Relaxed structures: amorphous SiO2/HfO2 with an oxide layer of 75% Th and 25% Li

Each slab has the added oxide between SiO2 below and HfO2 above. Learned potentials melted, quenched and relaxed it. DFT then relaxed only its middle, for up to 12 steps.

A slab (Hf24Li2O109Si24Th6), relaxed in r2SCAN:
165
Lattice="10.5 0 0 0 10.5 0 0 0 29" pbc="T T F"
O 8.038 7.598 5.153
O 1.297 8.131 5.238
O 9.515 9.741 5.175
O 1.598 0.231 5.403
O 1.614 5.299 5.356
O 8.597 4.931 5.538
O 6.602 9.758 5.632
O 2.584 2.646 5.652
Si 0.568 9.525 5.736
Si 8.099 9.102 5.782
O 4.185 0.449 6.113
Si 8.619 6.443 6.117
Si 1.216 6.733 6.079
Si 2.69 1.112 6.235
O 0.085 3.268 6.15
Si 1.607 3.85 6.16
O 10.165 6.702 6.518
Si 9.147 3.828 6.614
O 7.977 2.748 6.78
Si 5.559 10.349 6.771
O 2.138 6.81 7.414
O 8.351 9.051 7.394
O 0.426 9.484 7.362
O 6.371 1.012 7.518
O 7.773 6.522 7.489
O 2.039 4.202 7.679
O 2.243 1.185 7.805
O 9.152 0.88 7.98
Si 7.746 1.691 7.975
O 5.19 9.317 8.003
O 9.245 4.48 8.122
Si 9.56 9.828 8.15
Si 2.451 5.575 8.427
O 6.657 4.666 8.749
Si 8.066 5.465 8.67
O 4.051 5.562 8.672
Si 2.342 1.494 9.418
Si 5.437 5.492 9.419
O 5.984 7.022 9.418
Si 5.44 8.531 9.384
O 7.445 2.124 9.502
O 9.372 9.459 9.71
O 2.901 2.953 9.924
O 1.826 5.366 9.942
O 0.834 1.379 10.033
O 8.609 6.153 10.046
O 3.983 8.449 10.084
O 6.636 9.339 10.142
O 3.257 0.409 10.19
Si 8.106 9.495 10.75
O 5.179 4.753 10.776
Si 2.325 4.126 10.914
Si 3.219 9.521 11.033
Si 7.834 2.039 11.059
O 9.334 2.626 11.211
Si 0.272 1.968 11.442
O 8.066 0.427 11.533
O 1.731 9.094 11.488
Si 8.548 6.589 11.616
O 1.171 3.3 11.822
O 8.567 8.28 11.761
O 6.895 2.741 12.13
O 3.06 4.702 12.227
O 7.328 5.973 12.39
O 9.939 6.195 12.393
O 4.193 9.581 12.357
O 0.373 0.943 12.686
Th 5.549 4.705 12.856
Li 2.709 6.425 12.937
O 4.633 6.91 12.886
Th 0.33 9.233 13.236
O 3.965 2.54 13.313
Si 4.246 8.347 13.434
Li 7.376 1.504 13.456
O 2.644 8.226 13.927
O 5.82 0.656 13.988
O 1.333 5.622 14.036
Si 10.23 5.845 13.986
Th 2.14 3.605 14.226
Si 4.529 1.487 14.383
O 9.635 4.462 14.601
O 9.875 7.225 14.734
O 8.75 9.569 14.749
O 4.989 8.736 14.848
O 6.715 4.464 14.988
O 3.87 4.774 14.982
O 3.242 0.731 15.088
O 8.021 1.711 15.26
O 0.847 9.425 15.401
Th 6.864 10.14 15.738
O 4.93 2.367 15.755
Hf 8.305 3.489 15.821
Th 2.975 8.91 16.125
Hf 9.716 8.565 16.317
Hf 5.276 4.547 16.388
O 1.669 2.561 16.625
Hf 3.455 1.717 17.061
O 7.8 8.28 17.053
O 4.744 10.412 17.191
O 5.654 6.258 17.306
O 9.516 3.198 17.501
O 7.003 3.691 17.483
O 0.13 7.221 17.452
O 2.904 7.223 17.51
O 2.032 0.171 17.58
O 9.84 10.35 17.715
O 4.143 3.545 17.825
O 7.14 0.291 18.03
Hf 0.248 1.66 17.975
Th 7.05 6.928 18.767
Hf 5.445 0.067 19.095
O 8.897 5.441 19.137
O 3.853 1.397 19.221
Hf 8.104 3.464 19.163
Hf 10.367 6.825 19.298
Hf 8.528 10.246 19.348
Hf 3.043 6.996 19.416
O 3.98 9.038 19.431
O 9.142 1.699 19.497
Hf 2.361 10.313 19.496
O 9.106 8.347 19.563
Hf 4.684 3.591 19.722
O 1.228 1.513 19.769
O 4.146 5.451 19.82
O 1.426 5.695 19.848
O 6.311 1.982 19.901
O 6.503 4.751 19.867
O 1.387 8.553 19.881
O 6.637 9.034 19.873
O 2.71 0 21.542
O 7.961 -0.001 21.546
O 2.708 3.5 21.544
O 7.96 3.499 21.548
O 2.711 7 21.54
O 7.962 6.998 21.546
O 0.182 -0.001 21.734
O 5.433 0 21.738
O 0.18 3.5 21.738
O 5.43 3.498 21.738
O 0.181 7 21.737
O 5.434 6.998 21.737
Hf 6.548 1.75 22.03
Hf 1.296 1.751 22.025
Hf 6.547 5.248 22.028
Hf 1.296 5.251 22.024
Hf 1.298 8.75 22.023
Hf 6.548 8.749 22.028
Hf 3.959 3.497 23.128
Hf 9.21 3.499 23.132
Hf 3.961 6.998 23.125
Hf 9.211 6.999 23.13
Hf 3.961 10.498 23.128
Hf 9.213 10.498 23.129
O 2.665 1.751 23.5
O 7.917 1.751 23.505
O 2.664 5.254 23.499
O 7.915 5.251 23.504
O 2.666 8.753 23.497
O 7.916 8.752 23.503
O 5.107 1.748 23.555
O 10.358 1.748 23.552
O 5.105 5.247 23.55
O 10.358 5.25 23.553
O 5.107 8.748 23.55
O 10.359 8.75 23.55

A slab (Hf24Li2O109Si24Th6), relaxed in r2SCAN:
165
Lattice="10.5 0 0 0 10.5 0 0 0 29" pbc="T T F"
O 3.55 8.438 5.115
O 6.117 7.909 5.176
O 8.722 7.001 5.348
O 0.806 8.001 5.309
O 2.307 5.9 5.556
Si 2.321 7.546 5.737
O 5.354 0.035 5.774
O 6.654 5.325 5.817
Si 4.986 8.916 5.802
Si 7.18 6.887 5.907
O 6.625 2.439 6.179
Si 10.06 7.42 6.213
O 7.717 10.283 6.643
Si 6.469 0.862 6.699
O 0.992 3.598 6.75
Si 6.401 3.985 6.76
Si 1.484 5.181 6.805
O 0.138 6.085 6.974
O 4.889 4.062 7.329
O 9.618 8.591 7.265
O 7.299 7.582 7.393
O 2.421 7.739 7.352
O 4.834 8.659 7.408
Si 8.091 9.01 7.63
O 7.447 4.266 7.959
O 2.571 5.163 8.03
Si 1.266 2.675 8.085
O 0.709 1.144 8.197
Si 3.432 8.661 8.202
O 2.777 10.134 8.195
O 6.251 1.048 8.324
O 2.889 2.609 8.276
Si 3.678 4.028 8.396
O 7.972 9.71 9.076
Si 1.471 10.496 9.099
Si 7.943 4.833 9.349
O 0.733 3.434 9.453
O 9.233 5.644 9.521
O 0.606 9.213 9.536
Si 6.97 0.455 9.655
O 3.534 8.077 9.673
O 4.28 4.323 9.874
O 7.743 1.831 10.099
Li 9.439 9.675 10.286
O 1.969 0.721 10.434
O 6.844 4.656 10.442
Th 0.235 7.189 10.722
Si 5.322 4.985 10.93
O 5.266 6.607 10.949
O 6.268 10.271 10.892
Si 0.535 3.533 11.079
Si 3.902 7.492 11.139
O 9.012 8.105 11.303
O 9.551 3.017 11.403
Si 8.522 1.793 11.545
O 9.079 0.293 11.627
O 0.626 5.041 11.63
O 2.74 6.487 11.585
Si 2.005 1.079 11.999
O 1.59 2.668 12
O 4.099 8.705 12.151
O 5.179 4.382 12.414
O 3.498 0.805 12.534
Th 7.466 9.574 12.792
O 0.968 0.153 12.852
O 7.633 1.919 12.868
O 1 7.935 12.879
O 7.555 5.335 13.166
Si 4.013 9.924 13.252
Si 6.12 4.71 13.735
Th 1.868 5.732 13.689
Si 1.155 9.29 13.773
O 5.485 10.042 13.835
O 8.359 7.829 14.089
O 10.091 5.844 14.216
Si 8.516 6.224 14.159
O 2.749 9.513 14.246
O 6.312 3.367 14.643
O 5.385 5.867 14.589
O 8.316 0.019 14.781
Hf 7.953 2.02 14.907
O 0.264 9.246 15.117
O 3.602 2.57 15.239
O 2.744 6.933 15.275
O 1.391 4.358 15.395
O 9.431 3.074 15.483
O 7.987 5.759 15.642
Li 1.812 9.987 16.029
Hf 8.768 8.947 16.115
O 6.897 8.364 16.223
Hf 5.127 2.777 16.437
Hf 6.154 6.548 16.357
Hf 2.083 2.781 16.503
O 6.934 1.719 16.623
Th 10.026 4.977 16.609
Si 2.922 7.351 16.82
O 6.004 4.547 17.046
O 1.785 0.947 17.131
O 2.709 8.902 17.167
O 9.396 7.336 17.336
O 4.424 7 17.432
O 4.676 1.019 17.478
O 3.534 3.525 17.653
O 1.811 6.509 17.672
O 8.46 10.153 17.808
O 0.82 3.577 17.992
O 8.709 3.683 18.291
O 6.983 6.555 18.349
Hf 6.564 0.703 18.392
Th 3.103 0.011 18.736
Hf 6.831 4.372 18.855
O 5.756 2.664 19.077
O 5.388 9.651 19.062
Hf 8.852 7.031 19.327
O 10.389 5.608 19.431
O 0.035 1.412 19.635
Hf 10.163 3.369 19.574
Hf 3.872 3.61 19.632
Hf 1.465 6.872 19.576
O 10.492 8.435 19.607
Hf 9.4 10.317 19.641
Th 5.303 7.494 19.716
O 5.209 5.179 19.812
O 7.824 1.158 19.957
O 2.897 8.347 20.003
O 2.902 1.87 20.08
O 2.549 5.163 20.131
O 7.825 8.592 20.13
O 7.993 5.305 20.222
O 4.038 10.394 21.747
O 4.035 3.405 21.753
O 9.284 3.402 21.752
O 4.035 6.893 21.752
O 9.284 6.899 21.751
O 9.29 10.396 21.751
O 1.505 3.397 21.942
O 6.755 3.399 21.946
O 1.506 6.896 21.943
O 6.756 6.897 21.948
O 6.761 10.395 21.94
O 1.51 10.397 21.95
Hf 2.622 1.649 22.232
Hf 7.873 1.649 22.228
Hf 2.625 5.148 22.234
Hf 7.874 5.148 22.234
Hf 2.625 8.646 22.23
Hf 7.876 8.646 22.233
Hf 0.036 3.397 23.337
Hf 5.287 3.397 23.339
Hf 0.038 6.896 23.337
Hf 5.287 6.895 23.34
Hf 0.037 10.396 23.339
Hf 5.29 10.394 23.332
O 3.99 1.649 23.703
O 9.238 1.651 23.704
O 3.991 5.154 23.712
O 9.242 5.154 23.71
O 3.994 8.648 23.702
O 9.244 8.649 23.709
O 1.181 1.649 23.761
O 6.432 1.644 23.753
O 1.185 5.145 23.76
O 6.435 5.144 23.764
O 1.187 8.645 23.76
O 6.437 8.649 23.76

A slab (Hf24Li2O109Si24Th6), relaxed in r2SCAN:
165
Lattice="10.5 0 0 0 10.5 0 0 0 29" pbc="T T F"
O 10.174 3.996 5.156
O 0.719 6.55 5.223
O 10.313 9.225 5.316
O 9.475 1.37 5.547
O 7.575 3.194 5.457
O 2.319 4.42 5.534
O 6.128 1.006 5.633
O 4.923 3.544 5.808
Si 0.816 5 5.788
Si 9.132 2.937 5.864
Si 0.765 8.012 5.927
O 2.261 8.677 5.987
Si 6.217 2.586 6.135
O 4.152 6.164 6.076
Si 10.264 0.127 6.2
O 5.412 8.695 6.21
Si 3.755 4.588 6.307
O 3.888 0.28 6.387
O 1.303 0.606 6.416
Si 5.433 10.312 6.528
Si 2.505 10.096 6.789
Si 4.936 7.294 6.953
O 0.504 5.069 7.386
O 6.242 6.45 7.4
O 9.269 3.171 7.468
O 0.287 7.834 7.471
O 9.679 10.195 7.663
O 6.409 2.52 7.76
O 8.171 8.088 7.821
O 3.454 4.271 7.871
O 6.099 10.469 8.011
Si 9.619 8.668 8.221
Si 9.75 4.507 8.253
O 4.032 7.667 8.257
O 8.523 5.543 8.379
Si 7.463 6.754 8.393
O 2.544 9.824 8.382
Si 6.594 1.3 8.821
Si 3.36 8.753 9.273
Si 3.309 4.229 9.471
O 7.957 1.276 9.683
O 10.271 4.331 9.768
O 9.835 8.386 9.778
O 2.174 3.046 9.853
O 6.876 7.029 9.851
O 5.459 1.452 9.981
O 2.293 5.407 10.055
O 4.438 9.58 10.118
O 4.649 4.205 10.359
O 2.424 8.071 10.451
Si 1.173 4.324 10.551
O 1.397 10.463 10.642
Si 4.735 0.423 10.993
Si 8.537 1.006 11.208
O 10.005 1.572 11.279
Si 9.343 8.548 11.3
Si 7.04 6.674 11.414
Si 1.652 9.14 11.447
O 8.396 9.854 11.38
Hf 1.472 1.754 11.554
O 6.806 5.086 11.609
O 3.507 1.229 11.704
Si 5.361 4.322 11.855
O 8.513 7.266 11.863
O 1.099 3.786 12.03
O 0.234 8.641 12.125
O 5.984 7.534 12.254
O 5.424 10.361 12.323
O 7.754 1.561 12.505
O 5.62 2.875 12.501
O 2.565 9.34 12.781
O 4.496 5.183 12.894
Th 3.819 7.315 13.133
O 1.741 6.557 13.332
O 1.627 1.345 13.466
Si 6.692 2.217 13.554
Hf 3.812 0.576 13.821
Th 6.904 9.139 13.88
O 8.967 9.75 14.069
O 6.021 0.994 14.452
O 4.638 9.128 14.489
O 7.191 3.291 14.625
Th 0.507 9.939 14.627
O 3.628 2.403 14.691
Si 1.671 6.432 14.938
Hf 1.805 2.882 15.166
O 6.436 6.981 15.257
O 1.466 4.889 15.423
O 3.178 7.022 15.35
O 2.632 10.318 15.371
O 0.258 1.638 15.572
O 0.639 7.523 15.59
Th 5.881 4.73 15.929
O 7.005 9.404 16.084
Hf 3.89 8.983 16.497
O 0.045 9.915 16.875
Th 6.718 0.941 16.991
O 5.419 2.776 16.979
O 1.864 2.821 17.194
O 7.623 5.528 17.204
Hf 6.939 7.661 17.173
O 4.612 0.17 17.326
Li 1.259 4.709 17.416
O 4.468 5.255 17.544
Hf 0.372 1.264 17.561
O 5.035 7.848 17.654
Hf 0.414 7.905 17.65
O 2.411 8.535 17.801
O 8.94 1.841 17.886
O 8.874 7.954 17.866
O 0.105 5.987 18.187
O 7.08 9.626 18.73
O 1.869 0.768 18.832
Th 3.959 2.253 18.837
Hf 8.691 5.847 19.016
O 6.353 1.878 19.173
O 6.686 6.578 19.225
Hf 4.774 6.1 19.302
O 0.454 8.974 19.393
Hf 8.155 2.254 19.746
Hf 8.759 9.199 19.657
Hf 2.446 9.467 19.689
O 8.938 4.074 19.943
Li 5.476 9.444 19.889
O 4.253 4.182 20.033
O 4.027 0.305 20.122
O 3.869 7.766 20.094
O 9.236 0.606 20.182
O 9.1 7.359 20.27
O 2.649 2.312 21.805
O 7.9 2.314 21.81
O 2.64 5.798 21.808
O 7.89 5.798 21.81
O 2.647 9.302 21.807
O 7.899 9.302 21.808
O 5.174 2.307 22.002
O 10.423 2.304 22
O 5.166 5.806 22.009
O 10.417 5.8 22.004
O 5.169 9.303 22.003
O 10.424 9.299 21.996
Hf 4.059 0.557 22.291
Hf 9.31 0.551 22.29
Hf 4.053 4.055 22.295
Hf 9.3 4.051 22.296
Hf 9.305 7.55 22.292
Hf 4.053 7.553 22.295
Hf 1.391 2.303 23.388
Hf 6.642 2.306 23.392
Hf 1.386 5.799 23.392
Hf 6.637 5.804 23.395
Hf 1.389 9.299 23.387
Hf 6.64 9.303 23.39
O 0.242 0.549 23.815
O 2.681 0.555 23.756
O 5.493 0.555 23.818
O 7.933 0.556 23.756
O 0.235 4.05 23.822
O 2.677 4.052 23.766
O 5.486 4.055 23.824
O 7.927 4.055 23.771
O 0.238 7.552 23.82
O 2.678 7.551 23.763
O 5.488 7.558 23.825
O 7.93 7.551 23.761

A slab (Hf24Li2O109Si24Th6), relaxed in r2SCAN:
165
Lattice="10.5 0 0 0 10.5 0 0 0 29" pbc="T T F"
O 3.506 0.895 5.045
O 6.03 0.002 5.173
O 0.724 1.404 5.196
O 8.492 1.073 5.274
O 3.828 8.836 5.485
Si 4.524 10.298 5.709
Si 2.151 1.126 5.928
O 1.508 7.546 6.046
Si 7.138 0.727 6.118
Si 9.848 1.529 6.053
O 7.426 4.479 6.102
O 4.62 3.964 6.158
O 1.972 4.996 6.255
O 9.909 5.659 6.336
O 9.697 3.078 6.46
Si 2.565 8.672 6.529
O 6.497 2.115 6.689
Si 0.924 6.165 6.72
O 1.912 10.171 6.65
O 2.488 2.455 6.824
Si 6.124 3.7 6.761
Si 3.104 3.962 6.825
Si 8.919 4.444 6.808
O 4.598 0.019 7.347
O 7.571 10.186 7.302
O 9.974 0.565 7.366
O 3.237 8.404 8.003
Si 8.942 10.105 8.184
O 6.092 4.233 8.304
O 3.309 4.565 8.29
O 0.801 6.593 8.289
O 8.658 4.427 8.426
O 9.435 8.549 8.419
Si 4.135 9.627 8.632
Si 10.468 7.613 9.332
Si 7.334 4.18 9.358
O 3.507 0.246 9.538
O 8.51 0.173 9.631
O 1.038 3.77 9.564
O 5.146 8.763 9.631
Si 2.634 4.091 9.672
O 7.336 2.602 9.936
O 3.363 2.721 10.107
O 0.893 8.711 10.198
O 9.615 6.792 10.373
Si 8.384 1.515 10.515
Li 7.062 9.279 10.599
O 9.81 2.169 10.719
O 7.154 5.006 10.713
O 2.854 5.308 10.695
Si 3.289 1.257 10.791
Si 0.355 3.376 10.994
Si 4.664 8.349 11.178
O 1.885 0.54 11.311
Si 1.654 9.429 11.448
O 3.133 8.745 11.526
O 4.743 6.79 11.588
O 7.614 0.935 11.843
O 4.572 1.258 11.781
O 10.164 4.593 11.806
O 8.311 8.762 11.965
O 1.516 3.083 12.07
Si 3.65 5.673 12.053
O 5.651 9.171 12.095
Th 8.539 6.242 12.273
Th 6.106 3.067 12.552
O 4.466 4.451 12.666
Si 8.198 10.136 12.78
O 1.127 9.123 12.986
O 9.641 0.263 13.15
O 2.485 6.049 13.152
O 7.751 4.14 13.375
Hf 1.093 4.524 13.451
Th 4.775 10.486 13.819
O 3.027 1.266 13.917
Li 2.332 7.766 14.077
Si 0.154 9.93 14.103
O 7.229 10.059 14.063
O 10.063 5.496 14.197
O 7.566 6.732 14.247
O 5.754 1.957 14.477
O 1.301 3.157 14.837
O 9.849 8.834 14.938
O 0.914 0.468 15.049
Si 1.988 1.692 15.042
O 3.601 8.8 15.049
Th 8.387 4.545 15.571
Th 7.721 8.399 15.642
O 6.04 4.407 15.893
O 5.408 10.195 16.214
O 8.821 2.46 16.255
Si 4.462 8.864 16.42
O 2.811 1.749 16.45
O 5.544 7.618 16.456
O 3.177 6.41 16.91
O 8.431 6.515 16.881
Th 5.668 2.113 16.957
Hf 5.008 5.687 16.975
O 4.122 3.861 17.793
O 3.622 8.94 17.826
O 8.049 8.937 17.886
O 0.46 0.969 18.011
O 7.624 3.753 17.983
O 0.51 3.441 18.133
O 0.513 6.17 18.122
O 0.54 8.668 18.127
Hf 9.187 2.18 18.214
O 7.242 1.101 18.285
Hf 2.138 2.065 18.325
Hf 2.162 7.363 18.347
Hf 9.403 7.422 18.413
O 4.284 1.207 18.58
O 5.658 5.799 18.901
Hf 7.609 10.018 19.521
Hf 7.408 4.725 19.635
Hf 0.474 4.769 19.583
Hf 3.913 10.033 19.612
Hf 0.451 10.109 19.576
Hf 4.036 4.568 19.677
O 2.476 5.907 19.69
O 9.055 5.953 19.725
O 2.172 0.675 19.828
O 9.247 0.715 19.786
O 2.318 3.393 20.022
O 9.227 3.452 20.046
O 5.756 9.221 20
O 2.334 8.646 20.062
O 9.259 8.683 20.113
O 5.767 3.524 20.171
O 0.519 4.639 21.746
O 4.004 4.64 21.746
O 7.509 4.639 21.742
O 0.517 9.89 21.749
O 4.013 9.888 21.753
O 7.516 9.889 21.755
O 0.518 2.113 21.948
O 4.016 2.112 21.946
O 7.52 2.114 21.943
O 0.512 7.364 21.941
O 4.011 7.364 21.947
O 7.513 7.363 21.938
Hf 2.266 3.23 22.234
Hf 5.766 3.229 22.227
Hf 9.269 3.228 22.23
Hf 2.262 8.481 22.234
Hf 5.763 8.48 22.237
Hf 9.264 8.481 22.233
Hf 0.518 0.641 23.337
Hf 4.017 0.643 23.337
Hf 7.518 0.646 23.337
Hf 0.512 5.895 23.331
Hf 4.009 5.891 23.331
Hf 7.511 5.893 23.326
O 2.263 4.601 23.708
O 5.759 4.6 23.696
O 9.262 4.602 23.697
O 2.265 9.85 23.709
O 5.766 9.851 23.71
O 9.271 9.85 23.707
O 2.269 1.792 23.764
O 5.77 1.793 23.757
O 9.267 1.793 23.764
O 2.258 7.043 23.761
O 5.764 7.04 23.759
O 9.259 7.043 23.758

A slab (Hf24Li2O109Si24Th6), relaxed in r2SCAN:
165
Lattice="10.5 0 0 0 10.5 0 0 0 29" pbc="T T F"
O 4.682 3.587 5.295
O 3.889 1.062 5.38
O 7.399 4.626 5.407
O 5.248 6.187 5.373
O 4.439 8.883 5.47
O 2.062 2.992 5.732
O 0.279 1.008 5.812
Si 5.783 4.693 5.791
Si 3.622 2.554 6.019
O 9.86 3.636 5.984
O 9.553 6.292 6.141
O 8.658 9.953 6.068
Si 5.192 7.603 6.168
Si 4.602 10.347 6.177
O 6.201 0.14 6.344
Si 0.587 2.57 6.304
Si 8.778 4.847 6.308
O 6.732 8.081 6.445
O 0.325 8.695 6.579
Si 10.162 10.208 6.609
Si 7.301 9.563 6.847
Si 10.303 7.266 7.233
O 5.727 4.439 7.383
O 4.367 7.405 7.538
O 3.867 2.398 7.638
O 4.069 10.345 7.722
O 1.017 6.368 7.849
O 0.714 2.523 7.92
O 8.222 4.952 7.854
O 10.142 0.188 8.164
O 7.586 9.566 8.45
Si 6.739 4.906 8.541
O 9.318 7.638 8.477
Si 4.22 1.172 8.664
Si 10.347 1.604 8.931
Si 4.479 6.776 9.011
O 5.986 6.149 9.125
O 5.844 1.397 9.166
O 3.213 5.828 9.24
O 8.736 1.987 9.267
Si 1.591 6.167 9.407
Si 8.46 8.601 9.467
O 6.882 3.815 9.701
Si 7.175 2.19 9.807
O 3.369 1.355 10.007
O 0.972 4.847 10.149
O 0.71 1.122 10.167
O 4.741 7.855 10.211
O 1.379 7.447 10.31
Li 0.942 9.191 10.335
O 7.456 7.788 10.424
O 9.524 9.262 10.567
Si 2.049 1.43 11.002
Si 6.042 7.604 11.219
O 7.006 2.202 11.416
O 7.445 10.282 11.479
O 1.798 2.873 11.638
Si 0.718 4.192 11.646
O 2.314 0.049 11.8
O 9.608 3.935 11.754
O 6.104 6.127 11.926
Si 8.882 9.822 12.015
Li 1.621 6.932 12.149
O 9.691 0.64 12.525
Th 7.456 4.24 12.464
O 5.732 8.594 12.47
Th 5.716 0.521 12.555
O 2.977 8.087 12.757
O 1.246 5.111 12.873
Si 2.617 9.6 13.142
O 8.752 8.779 13.241
O 5.683 2.489 13.673
O 3.873 10.443 13.818
Si 9.793 1.386 13.98
Th 4.668 6.929 14.041
O 1.302 9.694 14.012
O 0.57 2.32 14.124
O 8.424 2.32 14.176
O 5.541 4.85 14.305
O 8.27 4.808 14.411
O 6.42 10.461 14.727
Si 5.367 3.404 14.993
Hf 7.885 9.162 15.058
O 9.603 0.225 15.158
Th 1.417 4.298 15.199
O 3.007 5.875 15.213
Si 8.303 3.504 15.358
O 6.515 7.744 15.427
O 3.734 8.413 15.413
O 4.018 3.031 15.773
Hf 4.616 10.146 15.869
Hf 1.029 10.153 15.93
O 6.76 3.221 16.026
O 9.558 3.539 16.335
O 2.861 0.398 16.467
O 1.482 2.609 16.613
O 1.142 8.455 16.755
O 8.107 9.091 17.016
Th 2.936 7.263 17.328
O 1.457 5.47 17.382
O 5.127 0.952 17.517
O 4.936 8.946 17.463
O 5.082 6.239 17.614
O 8.156 6.323 17.602
O 0.482 0.409 17.738
Hf 3.187 2.182 17.711
Hf 6.668 7.607 17.654
O 8.395 1.657 17.848
Hf 10.384 2.398 17.989
Hf 6.554 2.364 18.188
O 4.628 3.409 18.416
O 1.791 3.099 18.945
O 9.876 3.97 19.081
Th 8.602 10.142 19.098
O 6.949 4.006 19.18
O 3.063 8.926 19.202
Hf 4.863 10.082 19.231
Hf 1.238 4.978 19.333
Hf 5.091 5.148 19.305
Hf 8.492 5.42 19.295
O 6.616 8.974 19.268
Hf 1.399 10.086 19.418
O 3.24 0.996 19.515
O 3.152 5.958 19.597
O 10.364 8.972 19.606
O 6.497 1.112 19.747
O 10.286 1.232 19.848
O 10.24 6.325 19.845
O 6.646 6.448 19.789
O 1.429 5.198 21.445
O 4.928 5.198 21.444
O 8.423 5.199 21.447
O 1.439 10.448 21.441
O 4.94 10.447 21.445
O 8.434 10.45 21.442
O 1.432 2.477 21.635
O 4.933 2.476 21.642
O 8.432 2.48 21.638
O 1.433 7.726 21.639
O 4.935 7.727 21.641
O 8.434 7.727 21.64
Hf 3.182 1.363 21.925
Hf 6.683 1.363 21.928
Hf 10.182 1.365 21.92
Hf 3.183 6.614 21.925
Hf 6.682 6.612 21.929
Hf 10.182 6.614 21.927
Hf 1.429 3.949 23.028
Hf 8.429 3.95 23.032
Hf 4.929 3.951 23.03
Hf 1.436 9.201 23.027
Hf 4.937 9.2 23.031
Hf 8.436 9.2 23.028
O 3.187 -0.001 23.402
O 3.178 5.248 23.402
O 6.672 5.245 23.405
O 10.175 5.245 23.401
O 6.688 10.496 23.404
O 10.185 10.496 23.394
O 3.177 2.805 23.45
O 6.681 2.803 23.456
O 10.181 2.802 23.452
O 3.184 8.057 23.45
O 6.687 8.053 23.456
O 10.186 8.054 23.455

A slab (Hf24Li2O109Si24Th6), relaxed in r2SCAN:
165
Lattice="10.5 0 0 0 10.5 0 0 0 29" pbc="T T F"
O 6.337 0.711 5.242
O 6.951 3.549 5.172
O 4.456 2.57 5.543
O 8.089 6.135 5.497
O 9.718 8.455 5.554
Si 6.037 2.273 5.683
O 7.079 8.586 5.724
O 1.895 8.942 5.706
O 0.237 0.528 5.849
Si 7.242 4.876 6.144
Si 8.378 7.651 6.09
Si 0.393 9.435 6.148
O 2.039 2.406 6.179
O 3.613 6.975 6.233
O 4.548 9.423 6.213
Si 6.135 9.835 6.163
O 5.799 5.492 6.538
Si 3.227 8.515 6.561
O 9.952 2.892 6.67
Si 0.662 1.818 6.755
Si 3.451 2.865 6.798
O 3.433 4.455 7.08
Si 4.321 5.8 7.104
O 6.229 2.314 7.281
O 8.01 4.345 7.489
O 8.595 7.397 7.677
O 6.647 10.227 7.66
O 0.296 9.447 7.761
Si 8.977 3.139 7.952
O 2.76 8.645 8.135
O 3.767 2.085 8.215
Si 6.831 1.205 8.281
O 0.946 1.65 8.366
O 8.358 1.677 8.384
O 4.397 6.359 8.6
Si 1.286 8.733 8.822
Si 7.918 6.903 9.003
O 0.512 7.299 8.999
O 9.839 3.797 9.093
Si 2.358 2.069 9.179
O 6.541 7.635 9.178
O 6.053 1.165 9.674
O 1.95 3.548 9.7
O 8.333 5.771 9.94
Si 5.205 6.944 9.9
O 1.287 9.49 10.209
Si 0.437 3.809 10.27
O 2.578 1.149 10.471
Si 0.573 6.853 10.65
O 4.597 8.272 10.635
O 0.377 5.28 10.879
O 5.627 5.794 10.906
Si 6.093 1.453 11.261
O 10.382 2.782 11.334
O 9.771 7.564 11.346
Si 1.875 10.474 11.357
O 5.01 2.664 11.524
O 1.932 7.165 11.482
O 7.522 2.061 11.644
Th 7.422 4.52 11.742
Si 4.607 9.217 11.959
O 5.715 10.476 11.974
O 3.117 9.79 12.157
O 0.725 0.236 12.423
O 3.272 4.542 12.693
Si 4.442 3.449 12.875
Si 9.271 7.4 12.913
O 7.933 6.477 13.071
Th 9.697 1.901 13.219
O 5.756 4.336 13.339
O 4.953 8.341 13.282
O 8.848 8.941 13.33
Th 2.894 6.556 13.4
Li 0.308 9.253 13.536
O 8.385 3.866 13.591
O 0.089 6.997 13.78
O 4.063 2.259 13.883
O 0.903 2.879 14.104
O 7.756 1.002 14.327
Th 6.947 9.463 14.361
Th 6.925 5.087 15.247
O 0.889 9.043 15.252
O 2.409 6.509 15.515
O 4.913 5.719 15.59
O 10.498 1.069 15.691
O 0.032 4.864 15.728
O 5.539 0.286 15.761
Hf 4.24 1.952 15.804
O 5.991 2.966 15.843
O 7.894 7.643 15.928
Hf 0.856 3.112 16
Si 0.999 10.373 16.104
O 2.56 0.519 16.193
O 2.881 3.513 16.222
Hf 7.461 1.587 16.292
Th 0.245 6.86 16.264
O 8.695 3.191 16.535
O 8.093 10.122 16.476
Li 4.75 9.411 16.922
Hf 3.503 5.384 17.101
Si 7.894 8.679 17.223
O 6.8 5.407 17.719
O 0.954 9.817 17.698
O 6.395 8.829 17.818
O 1.122 2.133 17.941
O 1.655 5.738 17.902
O 4.235 1.656 18.021
O 9.503 5.688 18.123
O 7.054 2.217 18.221
O 9.122 8.416 18.243
Hf 2.579 0.588 18.327
Hf 8.168 4.089 18.305
O 4.318 6.765 18.33
O 4.45 4.154 18.704
O 3.794 9.549 18.67
Hf 5.514 2.395 19.428
Hf 5.604 5.737 19.375
Hf 0.439 5.521 19.512
Hf 10.449 9.33 19.488
O 9.444 0.521 19.567
Hf 5.482 9.154 19.58
Hf 0.096 2.145 19.663
O 9.454 3.749 19.74
O 6.16 0.452 20.027
O 6.716 4.007 20.029
O 0.894 7.49 19.985
O 1.514 0.431 20.05
O 1.445 3.868 20.117
O 6.484 7.45 20.113
O 0.116 2.195 21.695
O 5.365 2.196 21.702
O 0.116 5.696 21.696
O 5.366 5.695 21.702
O 0.117 9.195 21.697
O 5.367 9.194 21.701
O 2.644 2.19 21.897
O 7.892 2.191 21.897
O 2.644 5.691 21.895
O 7.892 5.691 21.896
O 2.645 9.191 21.893
O 7.894 9.19 21.897
Hf 1.532 0.44 22.18
Hf 6.781 0.439 22.186
Hf 1.531 3.94 22.18
Hf 6.78 3.941 22.186
Hf 1.531 7.44 22.179
Hf 6.78 7.44 22.186
Hf 4.117 2.189 23.286
Hf 9.369 2.19 23.281
Hf 4.116 5.69 23.286
Hf 9.368 5.69 23.282
Hf 4.116 9.189 23.284
Hf 9.369 9.188 23.283
O 0.163 0.444 23.653
O 2.972 0.44 23.708
O 5.412 0.442 23.658
O 8.224 0.44 23.709
O 0.163 3.942 23.652
O 2.971 3.941 23.708
O 5.412 3.942 23.66
O 8.223 3.941 23.708
O 0.164 7.443 23.654
O 2.971 7.44 23.707
O 5.412 7.443 23.659
O 8.223 7.439 23.71
